Relaxed structures: KNa2Cu3P2

In KNa2Cu3P2, every Na atom was replaced by Li, Rb, Ag or In. Each began in the structure of KNa2Cu3P2, and the atoms and the lattice relaxed within its symmetry.

KLi2Cu3P2 (R-3m), relaxed in PBEsol:
{"group": "R-3m", "cell": {"a": 5.036, "c": 18.576}, "sites": [["Cu", "9d", 0, 0.5, 0.5], ["K", "3a", 0, 0, 0], ["Li", "6c", 0, 0, 0.4132], ["P", "6c", 0, 0, 0.258]]}

KLi2Cu3P2 (R-3m), relaxed in r2SCAN+rVV10:
{"group": "R-3m", "cell": {"a": 5.039, "c": 18.771}, "sites": [["Cu", "9d", 0, 0.5, 0.5], ["K", "3a", 0, 0, 0], ["Li", "6c", 0, 0, 0.4118], ["P", "6c", 0, 0, 0.2572]]}

KLi2Cu3P2 (R-3m), relaxed in HSE06:
{"group": "R-3m", "cell": {"a": 5.153, "c": 18.694}, "sites": [["Cu", "9d", 0, 0.5, 0.5], ["K", "3a", 0, 0, 0], ["Li", "6c", 0, 0, 0.4058], ["P", "6c", 0, 0, 0.257]]}

KRb2Cu3P2 (R-3m), relaxed in r2SCAN:
{"group": "R-3m", "cell": {"a": 5.903, "c": 20.042}, "sites": [["Cu", "9d", 0, 0.5, 0.5], ["K", "3a", 0, 0, 0], ["P", "6c", 0, 0, 0.2385], ["Rb", "6c", 0, 0, 0.4084]]}

KRb2Cu3P2 (R-3m), relaxed in r2SCAN+rVV10:
{"group": "R-3m", "cell": {"a": 5.832, "c": 19.979}, "sites": [["Cu", "9d", 0, 0.5, 0.5], ["K", "3a", 0, 0, 0], ["P", "6c", 0, 0, 0.2398], ["Rb", "6c", 0, 0, 0.4085]]}

KAg2Cu3P2 (R-3m), relaxed in PBEsol:
{"group": "R-3m", "cell": {"a": 4.831, "c": 21.616}, "sites": [["Ag", "6c", 0, 0, 0.4341], ["Cu", "9d", 0, 0.5, 0.5], ["K", "3a", 0, 0, 0], ["P", "6c", 0, 0, 0.2502]]}

KAg2Cu3P2 (R-3m), relaxed in r2SCAN+rVV10:
{"group": "R-3m", "cell": {"a": 4.874, "c": 21.083}, "sites": [["Ag", "6c", 0, 0, 0.4322], ["Cu", "9d", 0, 0.5, 0.5], ["K", "3a", 0, 0, 0], ["P", "6c", 0, 0, 0.2518]]}

KAg2Cu3P2 (R-3m), relaxed in HSE06:
{"group": "R-3m", "cell": {"a": 4.923, "c": 22.437}, "sites": [["Ag", "6c", 0, 0, 0.4343], ["Cu", "9d", 0, 0.5, 0.5], ["K", "3a", 0, 0, 0], ["P", "6c", 0, 0, 0.2468]]}

KIn2Cu3P2 (R-3m), unstable to distortion according to a learned potential, relaxed in PBEsol:
{"group": "R-3m", "cell": {"a": 5.448, "c": 18.032}, "sites": [["Cu", "9d", 0, 0.5, 0.5], ["In", "6c", 0, 0, 0.4172], ["K", "3a", 0, 0, 0], ["P", "6c", 0, 0, 0.2563]]}

KIn2Cu3P2 (R-3m), unstable to distortion according to a learned potential, relaxed in r2SCAN+rVV10:
{"group": "R-3m", "cell": {"a": 5.498, "c": 18.002}, "sites": [["Cu", "9d", 0, 0.5, 0.5], ["In", "6c", 0, 0, 0.4168], ["K", "3a", 0, 0, 0], ["P", "6c", 0, 0, 0.2557]]}

KIn2Cu3P2 (R-3m), unstable to distortion according to a learned potential, relaxed in HSE06:
{"group": "R-3m", "cell": {"a": 5.683, "c": 18.184}, "sites": [["Cu", "9d", 0, 0.5, 0.5], ["In", "6c", 0, 0, 0.4137], ["K", "3a", 0, 0, 0], ["P", "6c", 0, 0, 0.2528]]}

KIn2Cu3P2 (R-3m), held on the lattice of KNa2Cu3P2, relaxed in r2SCAN:
{"group": "R-3m", "cell": {"a": 5.266, "c": 19.44}, "sites": [["Cu", "9d", 0, 0.5, 0.5], ["In", "6c", 0, 0, 0.4217], ["K", "3a", 0, 0, 0], ["P", "6c", 0, 0, 0.255]]}

KIn2Cu3P2 (R-3m), held on the lattice of KNa2Cu3P2, relaxed in PBEsol:
{"group": "R-3m", "cell": {"a": 5.242, "c": 19.257}, "sites": [["Cu", "9d", 0, 0.5, 0.5], ["In", "6c", 0, 0, 0.421], ["K", "3a", 0, 0, 0], ["P", "6c", 0, 0, 0.256]]}

KIn2Cu3P2 (R-3m), held on the lattice of KNa2Cu3P2, relaxed in r2SCAN+rVV10:
{"group": "R-3m", "cell": {"a": 5.231, "c": 19.337}, "sites": [["Cu", "9d", 0, 0.5, 0.5], ["In", "6c", 0, 0, 0.4217], ["K", "3a", 0, 0, 0], ["P", "6c", 0, 0, 0.2563]]}

KIn2Cu3P2 (R-3m), held on the lattice of KNa2Cu3P2, relaxed in HSE06:
{"group": "R-3m", "cell": {"a": 5.353, "c": 19.451}, "sites": [["Cu", "9d", 0, 0.5, 0.5], ["In", "6c", 0, 0, 0.419], ["K", "3a", 0, 0, 0], ["P", "6c", 0, 0, 0.2542]]}
